Relaxed structures from a DFT study of interstitial H next to interstitial O in SiO2 (P3221)

They can include metastable forms and reference structures, such as a clean host or a free molecule. Learned potentials proposed many of the starting structures, and made any amorphous part.

A periodic cell (HO97Si48, charge -1), relaxed in HSE06:
146
Lattice="-12.2981 4.2602 0 -2.4596 -12.7805 0 7.3788 4.2602 10.8321" pbc="T T T"
Si -6.114 -10.537 0.029
Si -6.082 -2.032 0.02
Si -1.133 -1.954 0.019
Si -13.294 -6.258 0.118
Si -8.591 -6.308 0.054
O -12.098 -5.086 0.113
O -7.103 -6.077 0.642
O -2.179 -6.085 0.576
O -9.517 -1.709 0.647
O -7.083 2.523 0.643
O -4.694 -10.25 0.695
O -4.629 -1.785 0.662
O -11.999 2.573 0.695
O -12.184 -7.185 1.047
O -12.001 -2.409 1.082
O -4.665 1.668 1.149
O -9.536 1.771 1.089
O -2.183 -10.943 1.213
O -4.631 -6.766 1.156
O -7.095 -2.504 1.186
O -2.151 -2.481 1.154
O -9.516 -6.825 1.252
Si -3.618 -10.717 1.809
Si -6.083 -6.534 1.804
Si -1.157 -6.489 1.753
Si -8.559 -2.266 1.819
Si -3.6 -2.258 1.81
Si -6.099 1.987 1.803
Si -10.94 2.075 1.804
Si -10.966 -6.821 1.974
O -9.133 -3.639 2.422
O -4.112 -3.642 2.448
O -6.679 0.629 2.442
O -6.565 -7.905 2.491
O -1.642 -7.839 2.476
O -11.464 0.698 2.463
O -1.704 0.691 2.48
O -11.027 -5.442 2.849
O -6.005 -5.386 2.939
O -1.093 -5.311 2.851
O -3.583 -9.584 2.971
O -8.49 -1.165 2.996
O -3.515 -1.144 2.97
O 1.543 -1.081 2.952
O -5.952 3.084 2.972
O -8.535 4.745 3.061
Si -10.1 -4.327 3.523
Si -7.494 -8.556 3.635
Si -2.598 -8.489 3.602
Si -5.068 -4.253 3.592
Si -0.133 -4.234 3.559
Si -7.569 -0.005 3.623
Si -2.591 0.005 3.624
Si -9.857 4.211 3.801
O -11.056 -3.207 4.191
O -6.003 -3.105 4.222
O -1.067 -3.119 4.242
O -8.415 -7.429 4.305
O -3.523 -7.349 4.267
O -8.499 1.122 4.298
O -3.57 1.071 4.327
O 1.465 1.149 4.265
O -9.154 -4.947 4.682
O 0.768 -4.939 4.695
O -1.676 -9.141 4.756
O -4.14 -4.86 4.761
O -6.602 -0.612 4.76
O -1.618 -0.622 4.754
O -4.11 3.586 4.792
O -9.283 3.493 5.125
Si 1.253 -6.333 5.336
Si -8.568 -6.261 5.397
Si -3.632 -6.236 5.422
Si -6.079 -1.996 5.394
Si -1.133 -2.01 5.409
Si 1.323 2.272 5.407
Si -3.633 2.207 5.466
Si -8.605 2.114 5.568
O -9.556 -1.907 5.909
O -7.13 -5.926 6.043
O -4.625 -1.742 6.026
O -2.19 -6.007 6.096
O 0.318 -1.825 6.078
O -2.18 2.428 6.116
O 2.751 2.549 6.098
O -7.147 2.381 6.185
O -7.092 -2.499 6.539
O -2.168 -2.495 6.54
O 0.31 1.75 6.55
O -4.674 -6.718 6.55
O 0.274 -6.746 6.551
O -4.652 1.743 6.623
O -7.097 6.027 6.575
O 2.72 -2.767 6.69
Si -8.569 -2.257 7.137
Si -1.172 -6.539 7.225
Si -6.121 -6.436 7.198
Si -3.619 -2.235 7.189
Si -1.127 1.953 7.238
Si 3.76 2.028 7.241
Si 1.279 -2.339 7.27
Si -6.086 1.956 7.323
O -1.659 -7.948 7.836
O -4.137 -3.614 7.817
O -4.19 4.953 7.815
O 0.668 -3.66 7.937
O -9.044 -3.612 7.866
O -1.573 0.569 7.919
O 3.234 0.661 7.903
O -6.537 0.598 8.044
O 3.695 -5.284 8.156
O -3.519 -1.088 8.312
O -1.125 -5.469 8.429
O -6.038 -5.328 8.356
O 1.404 -1.161 8.364
O -5.992 3.147 8.413
O -1.056 3.083 8.386
O 3.86 3.145 8.398
Si 2.331 -8.486 9.032
Si -5.071 -4.2 9.009
Si -7.651 -0.063 9.041
Si -2.582 -0.012 9.045
Si 2.304 -0.01 9.034
Si -0.115 4.222 9.017
Si -5.055 4.311 9.01
Si -0.244 -4.299 9.092
O 3.721 -3.11 9.604
O -3.46 1.223 9.616
O 1.383 -7.352 9.663
O -1.192 -3.164 9.717
O -5.947 -3.044 9.651
O 1.344 1.098 9.703
O -5.968 5.442 9.697
O -1.038 5.357 9.664
O -4.081 -4.93 10.05
O -4.059 3.712 10.129
O -6.991 -0.832 10.232
O -1.71 -0.663 10.232
O 3.233 -0.621 10.198
O 0.817 3.606 10.178
O 5.712 3.675 10.199
O 0.689 -4.899 10.259
H -5.018 -0.027 10.52
Si 3.727 -2.034 10.796
Si -3.57 2.33 10.789
Si -1.135 6.52 10.776

A periodic cell (HO97Si48, net moment 1 μB), relaxed in HSE06:
146
Lattice="-12.2981 4.2602 0 -2.4596 -12.7805 0 7.3788 4.2602 10.8321" pbc="T T T"
Si -8.544 -6.267 0.006
Si -3.561 -6.244 0.013
Si -11.043 -2.03 0.035
Si -13.456 -6.224 0.079
O -4.641 -10.339 0.597
O -7.08 -6.03 0.623
O -4.593 -1.718 0.642
O -12.003 2.526 0.617
O -7.084 2.505 0.647
O -2.113 -6.054 0.655
O -9.582 -1.785 0.671
O -12.018 -5.974 0.763
O -4.614 -6.715 1.148
O -7.063 -2.414 1.102
O -9.549 1.726 1.105
O -4.633 1.712 1.129
O -2.186 -10.953 1.233
O -9.531 -6.713 1.205
O -12.047 -2.561 1.166
O -2.155 -2.468 1.155
Si -3.685 -10.808 1.804
Si -6.069 -6.508 1.786
Si -3.611 -2.258 1.804
Si -8.506 -2.24 1.774
Si -10.991 2.01 1.763
Si -6.073 1.982 1.789
Si -1.169 -6.552 1.917
Si -10.965 -6.459 1.877
O -2.064 -7.912 2.34
O -6.576 -7.896 2.432
O -8.909 -3.67 2.401
O -4.156 -3.641 2.422
O 0.772 -3.6 2.443
O -6.616 0.614 2.433
O -1.7 0.564 2.421
O -11.455 -7.822 2.561
O -1.227 -5.219 2.852
O 1.433 -1.117 2.9
O -5.961 3.093 2.948
O -3.765 -9.713 2.992
O -6.024 -5.392 2.951
O -10.865 -5.285 3.011
O -8.461 -1.151 2.963
O -3.547 -1.182 3.004
H 0.019 -8.26 3.275
O -0.411 -7.416 3.497
Si -2.822 -8.579 3.631
Si -7.486 -8.549 3.59
Si -5.077 -4.26 3.593
Si -9.767 -4.248 3.623
Si -0.199 -4.223 3.571
Si -7.533 -0.004 3.604
Si -2.613 -0.025 3.616
Si -9.97 4.25 3.632
O -6.003 -3.119 4.25
O -3.548 1.121 4.245
O -8.438 -7.447 4.267
O -1.069 -3.078 4.289
O -8.472 1.124 4.26
O 1.333 1.071 4.281
O -3.68 -7.44 4.359
O -10.561 -3.07 4.358
O -1.828 -9.26 4.705
O -8.84 -4.934 4.721
O 0.747 -4.92 4.682
O -4.154 -4.894 4.754
O -6.583 -0.615 4.753
O -1.675 -0.598 4.795
O -9.06 3.61 4.794
O -4.091 3.621 4.75
Si -8.473 -6.329 5.421
Si -3.638 -6.249 5.448
Si 1.361 -6.193 5.436
Si -6.087 -1.998 5.405
Si -8.545 2.228 5.433
Si -3.606 2.237 5.407
Si 1.24 2.21 5.411
Si -1.161 -1.975 5.453
O -2.144 -6.01 5.997
O 2.706 2.508 6.017
O -7.045 -6.125 6.115
O -4.643 -1.761 6.072
O 0.284 -1.725 6.113
O -7.093 2.464 6.079
O -2.157 2.475 6.065
O -9.569 -1.549 6.193
O 0.311 -6.76 6.522
O -7.125 -2.479 6.541
O -7.114 6.039 6.517
O -2.183 -2.482 6.596
O 2.737 -2.524 6.583
O 0.289 1.722 6.611
O -4.621 1.754 6.561
O -4.567 -6.674 6.694
Si -1.146 -6.512 7.161
Si -3.641 -2.249 7.235
Si -6.064 1.995 7.228
Si -1.168 1.988 7.24
Si 3.732 2.01 7.167
Si -6.044 -6.517 7.31
Si -8.54 -2.201 7.253
Si 1.3 -2.248 7.251
O -1.683 -7.897 7.784
O 3.205 -7.865 7.817
O 3.239 0.626 7.822
O -4.174 -3.619 7.888
O 0.755 -3.62 7.889
O -6.562 0.622 7.903
O -1.698 0.619 7.888
O -4.052 4.875 7.967
O -1.089 -5.406 8.337
O 3.819 3.127 8.324
O -6.05 -5.357 8.434
O -3.576 -1.133 8.395
O 1.409 -1.143 8.416
O -5.979 3.14 8.358
O -1.076 3.123 8.38
O 3.913 -5.431 8.477
Si 2.292 -8.519 8.977
Si -0.18 -4.27 9.027
Si -2.634 -0.002 9.042
Si 2.359 0.005 9.025
Si -0.121 4.274 8.976
Si -5.084 -4.235 9.07
Si -7.485 0.016 9.08
Si -5.059 4.254 9.064
O 1.338 -7.397 9.623
O -1.043 5.414 9.637
O -1.128 -3.155 9.704
O 3.85 -3.112 9.684
O -3.565 1.137 9.684
O 1.433 1.152 9.67
O -6.011 5.403 9.665
O -5.982 -3.096 9.767
O 5.69 3.639 10.133
O 0.854 3.672 10.11
O -4.123 -4.878 10.192
O 0.75 -4.909 10.179
O -6.547 -0.581 10.247
O -1.694 -0.637 10.186
O 3.321 -0.602 10.167
O -4.177 3.622 10.249
Si 1.276 -6.297 10.796
Si 1.35 2.303 10.792
Si 6.215 2.275 10.811
Si -1.145 6.512 10.811

A periodic cell (HO97Si48, charge +1), relaxed in HSE06:
146
Lattice="-12.2981 4.2602 0 -2.4596 -12.7805 0 7.3788 4.2602 10.8321" pbc="T T T"
Si -13.461 -6.225 0.046
Si -11.053 -2.016 0.026
Si -8.537 2.269 0.001
O -4.637 -10.292 0.617
O -2.187 -5.997 0.585
O -4.635 -1.784 0.635
O -12.023 2.516 0.635
O -12.028 -5.967 0.746
O -7.109 -5.997 0.67
O -9.605 -1.763 0.686
O -7.09 2.491 0.663
O -9.556 -6.79 1.129
O -4.64 -6.727 1.142
O -7.109 -2.482 1.129
O -9.562 1.751 1.133
O -4.629 1.753 1.141
O -2.184 -10.999 1.184
O -12.07 -2.549 1.161
O -2.174 -2.503 1.156
Si -3.661 -10.806 1.79
Si -10.986 -6.563 1.815
Si -6.087 -6.511 1.806
Si -1.232 -6.506 1.772
Si -3.632 -2.279 1.797
Si -8.54 -2.216 1.794
Si -11.013 1.995 1.777
Si -6.073 1.992 1.807
O -6.588 -7.903 2.439
O -1.854 -7.852 2.424
O -4.142 -3.664 2.44
O 0.759 -3.647 2.414
O -1.711 0.586 2.416
O -11.522 -7.928 2.456
O -9.046 -3.602 2.47
O -6.58 0.613 2.463
O -1.155 -5.361 2.907
O -3.638 -9.705 2.979
O -10.797 -5.49 3.036
O -6.019 -5.409 2.983
O -3.573 -1.168 2.965
O 1.37 -1.173 2.961
O -8.46 -1.133 2.977
O -5.993 3.114 2.963
Si -7.503 -8.541 3.603
Si -2.728 -8.543 3.588
Si -9.788 -4.406 3.602
Si -5.062 -4.277 3.613
Si -0.17 -4.279 3.561
Si -7.51 -0.001 3.625
Si -2.623 -0.033 3.596
Si -9.995 4.217 3.611
O 0.185 -7.55 3.878
H -0.306 -8.28 4.335
O -3.622 -7.456 4.349
O -8.428 -7.4 4.272
O -1.059 -3.178 4.307
O -5.984 -3.133 4.267
O -8.453 1.128 4.27
O -3.54 1.108 4.261
O 1.358 1.093 4.254
O -10.829 -3.3 4.485
O 0.841 -4.97 4.645
O -1.654 -9.177 4.664
O -1.667 -0.659 4.734
O -8.866 -4.89 4.792
O -4.127 -4.914 4.764
O -6.591 -0.639 4.784
O -9.058 3.621 4.775
O -4.113 3.616 4.757
Si -3.619 -6.273 5.45
Si -6.044 -2.01 5.422
Si -1.147 -2.014 5.42
Si -8.529 2.248 5.427
Si -3.614 2.234 5.411
Si 1.281 2.218 5.393
Si -8.463 -6.319 5.461
Si 1.345 -6.161 5.548
O -2.124 -6.045 6.017
O 0.312 -1.755 6.047
O 2.739 2.532 6.011
O -7.032 -6.098 6.131
O -4.593 -1.757 6.061
O -9.469 -1.75 6.071
O -7.079 2.497 6.072
O -2.164 2.489 6.061
O 0.321 -6.683 6.643
O -7.037 -2.521 6.592
O -2.143 -2.49 6.595
O 2.759 -2.514 6.581
O -4.621 1.751 6.572
O 0.283 1.785 6.566
O -7.103 6.04 6.552
O -4.558 -6.713 6.68
Si -1.179 -6.483 7.245
Si 1.303 -2.258 7.214
Si -3.6 -2.247 7.235
Si -6.066 2.007 7.228
Si -1.168 2.014 7.232
Si 3.737 2.021 7.189
Si -6.024 -6.522 7.315
Si -8.471 -2.271 7.259
O 0.777 -3.653 7.835
O 3.192 0.648 7.819
O -1.66 -7.881 7.863
O -9.054 -3.64 7.858
O -4.129 -3.621 7.885
O -6.583 0.637 7.895
O -1.667 0.639 7.894
O -4.057 4.876 7.963
O 3.812 3.147 8.338
O -6.005 -5.364 8.435
O -1.135 -5.354 8.383
O 3.875 -5.412 8.406
O -3.539 -1.125 8.39
O 1.356 -1.141 8.372
O -5.989 3.146 8.364
O -1.081 3.147 8.373
Si 2.291 -8.514 9.014
Si -0.16 -4.236 9.016
Si -2.618 0.021 9.041
Si 2.282 0.018 8.996
Si -0.146 4.281 9.023
Si -5.053 -4.226 9.06
Si -7.519 0.018 9.05
Si -5.071 4.267 9.059
O 1.354 -7.364 9.634
O -1.068 -3.069 9.643
O 1.347 1.155 9.644
O -5.966 -3.073 9.714
O 3.799 -3.12 9.656
O -3.564 1.159 9.673
O -6.022 5.42 9.654
O -1.075 5.429 9.656
O 3.225 -0.601 10.146
O -4.115 -4.853 10.213
O 0.76 -4.876 10.173
O -6.598 -0.584 10.231
O -1.704 -0.594 10.222
O 5.662 3.642 10.183
O 0.786 3.657 10.18
O -4.203 3.636 10.259
Si 1.283 -6.26 10.81
Si -1.166 -1.983 10.825
Si 3.729 -1.981 10.796
Si 1.293 2.266 10.81
Si 6.199 2.266 10.825

A periodic cell (HO97Si48, charge +1), relaxed in HSE06:
146
Lattice="-12.2981 4.2602 0 -2.4596 -12.7805 0 7.3788 4.2602 10.8321" pbc="T T T"
Si -8.55 -6.264 0.003
Si -13.431 -6.227 0.036
Si -10.998 -2.001 0.011
O -4.631 -10.342 0.551
O -7.096 -6.004 0.634
O -4.575 -1.724 0.612
O -11.997 2.545 0.618
O -7.074 2.49 0.646
O -2.226 -6.149 0.668
O -12.006 -5.963 0.745
O -9.551 -1.773 0.657
O -4.666 -6.786 1.137
O -2.137 -2.499 1.132
O -7.041 -2.401 1.12
O -9.546 1.737 1.108
O -4.618 1.721 1.132
O -2.16 -10.977 1.184
O -9.526 -6.733 1.206
O -12.024 -2.49 1.176
Si -3.652 -10.773 1.742
Si -6.107 -6.511 1.801
Si -1.148 -6.394 1.79
Si -8.487 -2.225 1.782
Si -3.591 -2.248 1.776
Si -10.985 2.025 1.762
Si -6.066 1.968 1.791
Si -10.962 -6.472 1.859
O -6.625 -7.885 2.449
O -8.916 -3.651 2.401
O -4.131 -3.626 2.414
O 0.766 -3.594 2.431
O -6.6 0.594 2.432
O -1.666 0.673 2.484
O -11.471 -7.817 2.557
O -1.606 -7.873 2.654
O -3.658 -9.533 2.804
O -1.167 -5.264 2.902
O -3.504 -1.145 2.948
O 1.426 -1.117 2.915
O -5.992 -5.389 2.951
O -10.872 -5.274 2.983
O -8.468 -1.138 2.971
O -5.968 3.067 2.965
H 0.13 -8.493 3.2
O -0.436 -7.736 3.502
Si -7.508 -8.568 3.61
Si -9.759 -4.247 3.622
Si -5.07 -4.23 3.579
Si -0.148 -4.208 3.602
Si -7.529 0.005 3.61
Si -2.6 0 3.617
Si -9.975 4.256 3.638
Si -2.828 -8.584 3.749
O -6.006 -3.088 4.212
O -8.461 1.151 4.249
O -8.468 -7.488 4.308
O -3.638 -7.34 4.286
O -1.066 -3.103 4.306
O -3.563 1.106 4.272
O 1.331 1.095 4.275
O -10.6 -3.112 4.372
O -8.832 -4.959 4.695
O 0.795 -4.927 4.685
O -4.067 3.615 4.742
O -1.943 -9.305 4.844
O -4.145 -4.837 4.76
O -6.601 -0.606 4.777
O -1.656 -0.603 4.774
O -9.068 3.629 4.807
Si -8.482 -6.34 5.431
Si -3.626 -6.187 5.446
Si 1.381 -6.213 5.447
Si -6.085 -1.996 5.398
Si -8.538 2.243 5.434
Si -3.604 2.233 5.421
Si -1.152 -1.971 5.451
Si 1.223 2.155 5.475
O -2.129 -5.995 5.988
O -2.133 2.462 6.046
O 2.684 2.502 6.05
O -7.049 -6.126 6.111
O -4.636 -1.767 6.058
O 0.303 -1.73 6.088
O -7.085 2.48 6.082
O -9.542 -1.584 6.187
O 0.31 -6.753 6.524
O -7.104 -2.523 6.532
O -7.123 6.059 6.536
O -2.17 -2.455 6.604
O 2.75 -2.522 6.586
O -4.61 1.777 6.59
O -4.565 -6.684 6.65
O 0.283 1.63 6.661
Si -1.145 -6.505 7.169
Si -3.64 -2.253 7.227
Si 1.304 -2.256 7.238
Si -8.517 -2.244 7.246
Si -6.066 2.007 7.236
Si 3.726 2.008 7.193
Si -6.035 -6.523 7.291
Si -1.179 1.964 7.253
O -1.697 -7.89 7.775
O 3.207 -7.898 7.813
O 3.238 0.617 7.837
O -4.144 -3.646 7.857
O 0.755 -3.628 7.872
O -6.564 0.629 7.903
O -1.752 0.612 7.893
O -4.032 4.859 7.938
O -1.096 -5.401 8.342
O -6.022 -5.375 8.424
O -3.611 -1.151 8.408
O 1.388 -1.149 8.407
O -5.985 3.144 8.378
O -1.076 3.116 8.374
O 3.805 3.118 8.353
O 3.946 -5.475 8.469
Si 2.284 -8.52 8.983
Si -0.18 -4.263 9.02
Si -5.055 -4.245 9.046
Si 2.326 0.003 9.018
Si -5.046 4.268 9.041
Si -0.127 4.274 8.973
Si -7.486 -0.005 9.06
Si -2.67 -0.019 9.05
O 1.326 -7.387 9.603
O -5.982 5.429 9.641
O -1.052 5.41 9.636
O 3.808 -3.152 9.65
O -5.948 -3.078 9.712
O -1.119 -3.138 9.692
O -3.593 1.128 9.704
O 1.409 1.148 9.671
O 0.853 3.673 10.104
O -4.109 -4.874 10.189
O 0.748 -4.897 10.176
O -1.724 -0.636 10.198
O 3.271 -0.631 10.17
O -4.172 3.638 10.243
O 5.681 3.656 10.153
O -6.553 -0.563 10.259
Si 1.269 -6.292 10.78
Si 3.702 -2.04 10.802
Si 1.354 2.308 10.788
Si 6.229 2.288 10.8
Si -1.138 6.512 10.809

A periodic cell (HO97Si48, net moment 1 μB), relaxed in HSE06:
146
Lattice="-12.2981 4.2602 0 -2.4596 -12.7805 0 7.3788 4.2602 10.8321" pbc="T T T"
Si -8.548 -6.24 0.044
Si -13.443 -6.225 0.051
Si -11.056 -2.039 0.058
O -4.644 -10.3 0.627
O -2.159 -6.029 0.59
O -4.612 -1.773 0.639
O -12.001 2.531 0.592
O -12.01 -5.975 0.745
O -7.09 -5.99 0.672
O -9.589 -1.766 0.661
O -7.083 2.5 0.651
O -4.63 -6.75 1.129
O -7.087 -2.473 1.088
O -2.152 -2.483 1.113
O -9.553 1.747 1.133
O -4.63 1.687 1.116
O -2.177 -10.98 1.19
O -9.541 -6.737 1.215
O -12.04 -2.555 1.23
Si -3.654 -10.793 1.796
Si -6.071 -6.516 1.805
Si -1.219 -6.513 1.811
Si -8.527 -2.266 1.761
Si -3.599 -2.282 1.785
Si -6.071 1.946 1.777
Si -11.014 2.006 1.757
Si -10.985 -6.492 1.876
O -8.991 -3.691 2.347
O -6.607 -7.897 2.437
O -1.858 -7.868 2.421
O -4.105 -3.668 2.433
O 0.733 -3.618 2.394
O -6.631 0.573 2.396
O -1.686 0.59 2.421
O -11.505 -7.872 2.51
O -1.182 -5.312 2.887
O 1.375 -1.142 2.92
O -3.65 -9.688 2.978
O -5.964 -5.421 2.981
O -8.456 -1.196 2.963
O -3.526 -1.186 2.965
O -5.94 3.031 2.956
O -10.856 -5.381 3.055
Si -7.48 -8.601 3.596
Si -2.717 -8.544 3.601
Si -9.742 -4.348 3.598
Si -5.028 -4.275 3.611
Si -0.173 -4.255 3.567
Si -7.534 -0.032 3.586
Si -2.595 -0.039 3.597
Si -9.995 4.224 3.617
O -5.957 -3.128 4.248
O -8.469 1.104 4.236
O -8.46 -7.572 4.334
O -0.072 -7.175 4.293
O -1.091 -3.133 4.268
O -3.537 1.082 4.256
O 1.337 1.068 4.279
O -3.595 -7.433 4.354
O -10.387 -3.205 4.528
H -0.333 -8.049 4.639
O -8.698 -5.038 4.586
O -1.712 -9.214 4.702
O 0.826 -4.879 4.668
O -6.564 -0.622 4.727
O -4.033 3.588 4.719
O -4.106 -4.899 4.78
O -1.647 -0.632 4.756
O -9.076 3.584 4.772
Si -8.434 -6.382 5.412
Si 1.261 -6.243 5.428
Si -6.089 -2.004 5.398
Si -1.16 -2.014 5.419
Si -8.55 2.204 5.412
Si -3.588 2.208 5.404
Si 1.266 2.201 5.41
Si -3.585 -6.258 5.463
O -2.098 -6.018 6.036
O 2.724 2.516 6.022
O -7.005 -6.198 6.109
O -4.661 -1.756 6.099
O 0.292 -1.779 6.068
O -2.145 2.447 6.069
O -7.096 2.451 6.055
O -9.628 -1.542 6.165
O -7.164 -2.483 6.493
O -7.094 6.1 6.525
O -2.186 -2.483 6.572
O 2.744 -2.545 6.574
O 0.295 1.738 6.6
O -4.62 1.75 6.553
O -4.525 -6.709 6.693
O 0.364 -6.648 6.731
Si 1.297 -2.275 7.225
Si -8.589 -2.191 7.196
Si -3.634 -2.25 7.235
Si -6.069 1.994 7.208
Si 3.75 2.028 7.178
Si -6.001 -6.552 7.312
Si -1.14 -6.469 7.26
Si -1.157 1.987 7.252
O -1.671 -7.871 7.848
O 3.193 -7.867 7.784
O 3.255 0.636 7.815
O -4.144 -3.63 7.884
O 0.747 -3.623 7.904
O -6.563 0.627 7.895
O -1.684 0.629 7.926
O -3.996 4.846 7.995
O 3.806 3.139 8.34
O -5.983 3.154 8.324
O -6.02 -5.371 8.413
O -1.167 -5.352 8.423
O 3.909 -5.442 8.439
O -3.55 -1.139 8.402
O 1.39 -1.127 8.353
O -1.068 3.133 8.378
Si 2.298 -8.499 8.963
Si 2.331 0.012 8.985
Si -0.13 4.278 9.011
Si -5.067 -4.241 9.057
Si -0.187 -4.242 9.06
Si -7.497 -0.001 9.05
Si -2.635 0.002 9.066
Si -5.057 4.247 9.053
O 1.366 -7.371 9.627
O 1.406 1.162 9.627
O -6.001 5.417 9.625
O -5.965 -3.088 9.729
O -1.104 -3.098 9.721
O 3.825 -3.131 9.652
O -3.592 1.125 9.708
O -1.071 5.403 9.667
O 3.257 -0.617 10.144
O 5.7 3.652 10.115
O -4.124 -4.876 10.198
O 0.745 -4.891 10.205
O -6.561 -0.582 10.231
O -1.707 -0.609 10.233
O 0.829 3.662 10.151
O -4.237 3.595 10.274
Si 1.285 -6.282 10.806
Si 3.757 -2.001 10.799
Si 1.328 2.274 10.791
Si 6.221 2.282 10.779
Si -1.152 6.517 10.828

A periodic cell (HO97Si48, net moment 1 μB), relaxed in HSE06:
146
Lattice="-12.2981 4.2602 0 -2.4596 -12.7805 0 7.3788 4.2602 10.8321" pbc="T T T"
Si -6.051 -10.56 0.033
Si -8.46 -6.336 0.045
Si -6.059 -2.013 0.031
Si -10.938 -1.95 0.019
Si -8.536 2.244 0.003
O -11.857 -6.651 0.55
O -2.124 -6.14 0.528
O -12.595 -4.79 0.464
O -6.99 -6.064 0.636
O -9.469 -1.734 0.623
O -11.97 2.524 0.648
O -7.084 2.513 0.647
O -4.603 -10.348 0.687
O -4.607 -1.751 0.669
O -2.071 -10.989 1.232
O -4.553 -6.785 1.191
O -7.055 -2.529 1.194
O -2.135 -2.463 1.15
O -11.959 -2.295 1.213
O -9.528 1.741 1.173
O -4.628 1.74 1.17
O -9.374 -6.859 1.267
Si -3.546 -10.766 1.831
Si -10.868 -6.733 1.844
Si -6.008 -6.533 1.831
Si -1.168 -6.451 1.789
Si -8.515 -2.264 1.817
Si -3.58 -2.231 1.816
Si -10.977 2.018 1.813
Si -6.078 2.01 1.806
O -9.109 -3.628 2.429
O -6.534 -7.895 2.506
O -1.628 -7.797 2.53
O -4.091 -3.607 2.472
O 0.774 -3.61 2.457
O -6.62 0.643 2.457
O -1.585 0.647 2.527
O -11.302 -8.051 2.639
O -10.954 -5.459 2.82
O -3.512 -9.599 2.945
O -1.221 -5.253 2.867
O -5.951 -5.381 2.958
O -8.447 -1.151 2.977
O -3.487 -1.109 2.968
O 1.404 -1.13 2.976
O -5.976 3.131 2.959
Si -10.075 -4.31 3.529
Si -7.504 -8.526 3.63
Si -2.584 -8.482 3.629
Si -5.029 -4.238 3.618
Si -0.205 -4.228 3.578
Si -7.527 0.002 3.621
Si -2.563 0.023 3.642
Si -9.952 4.216 3.691
O -11.109 -3.237 4.141
O 1.423 1.151 4.244
O -8.453 -7.388 4.257
O -3.541 -7.372 4.291
O -5.973 -3.109 4.269
O -1.079 -3.081 4.284
O -8.482 1.118 4.283
O -3.53 1.145 4.271
O 0.689 -4.975 4.69
O -9.161 -4.92 4.711
O -1.676 -9.147 4.787
O -4.098 -4.857 4.78
O -6.567 -0.607 4.765
O -1.665 -0.596 4.832
O -4.157 3.619 4.818
O -9.137 3.583 4.922
Si 1.21 -6.369 5.296
Si -8.569 -6.253 5.393
Si -3.619 -6.245 5.437
Si -6.072 -1.989 5.427
Si 1.3 2.25 5.42
Si -1.147 -1.983 5.46
Si -8.558 2.195 5.481
Si -3.635 2.236 5.452
O -9.573 -1.963 5.8
O -7.124 -5.944 6.034
O -2.176 -6.027 6.114
O -4.634 -1.753 6.112
O 0.311 -1.764 6.104
O -7.096 2.437 6.101
O -2.19 2.474 6.119
O 2.74 2.489 6.093
O 0.282 -6.807 6.54
O -4.665 -6.724 6.561
O 2.752 -2.59 6.635
O -7.118 -2.466 6.554
O -2.159 -2.479 6.613
O -4.637 1.707 6.602
O 0.277 1.728 6.557
O -7.091 6.011 6.563
Si -8.627 -2.242 7.072
Si -1.148 -6.557 7.236
Si -6.122 -6.469 7.189
Si -1.152 1.988 7.247
Si 3.765 1.995 7.235
Si -3.618 -2.264 7.256
Si 1.305 -2.282 7.266
Si -6.087 1.955 7.261
O -4.198 4.919 7.793
O -1.658 -7.94 7.88
O 3.221 -7.832 7.855
O -4.117 -3.654 7.885
O 0.758 -3.653 7.892
O 3.261 0.621 7.904
O 3.55 -5.197 8.004
O -6.602 0.598 7.953
O -1.658 0.625 7.95
O -1.038 -5.467 8.417
O -6.037 -5.379 8.368
O -3.535 -1.147 8.43
O 1.395 -1.148 8.409
O -5.993 3.105 8.388
O -1.063 3.102 8.403
O 3.862 3.125 8.377
Si 4.534 -4.29 8.898
Si 2.336 -8.511 9.015
Si -5.09 -4.254 9.032
Si -5.047 4.257 8.987
Si -0.124 -4.314 9.06
Si -2.562 -0.049 9.088
Si 2.325 -0.004 9.057
Si -0.13 4.24 9.051
O -6.019 -3.095 9.623
O 3.693 -3.091 9.58
O 1.385 -7.416 9.705
O -1.07 -3.19 9.718
O 1.385 1.136 9.696
O -5.959 5.359 9.715
O -1.067 5.38 9.684
O -3.545 1.024 9.831
O -7.147 -0.949 10.022
O -4.014 3.62 10.054
O 5.764 3.629 10.133
O -4.17 -4.923 10.177
O 0.833 -4.912 10.211
O -1.653 -0.706 10.243
O 3.247 -0.615 10.231
O 0.789 3.623 10.222
H -4.665 -0.094 10.613
Si -6.1 -1.958 10.799
Si 3.754 -2.036 10.796
Si 6.261 2.266 10.824
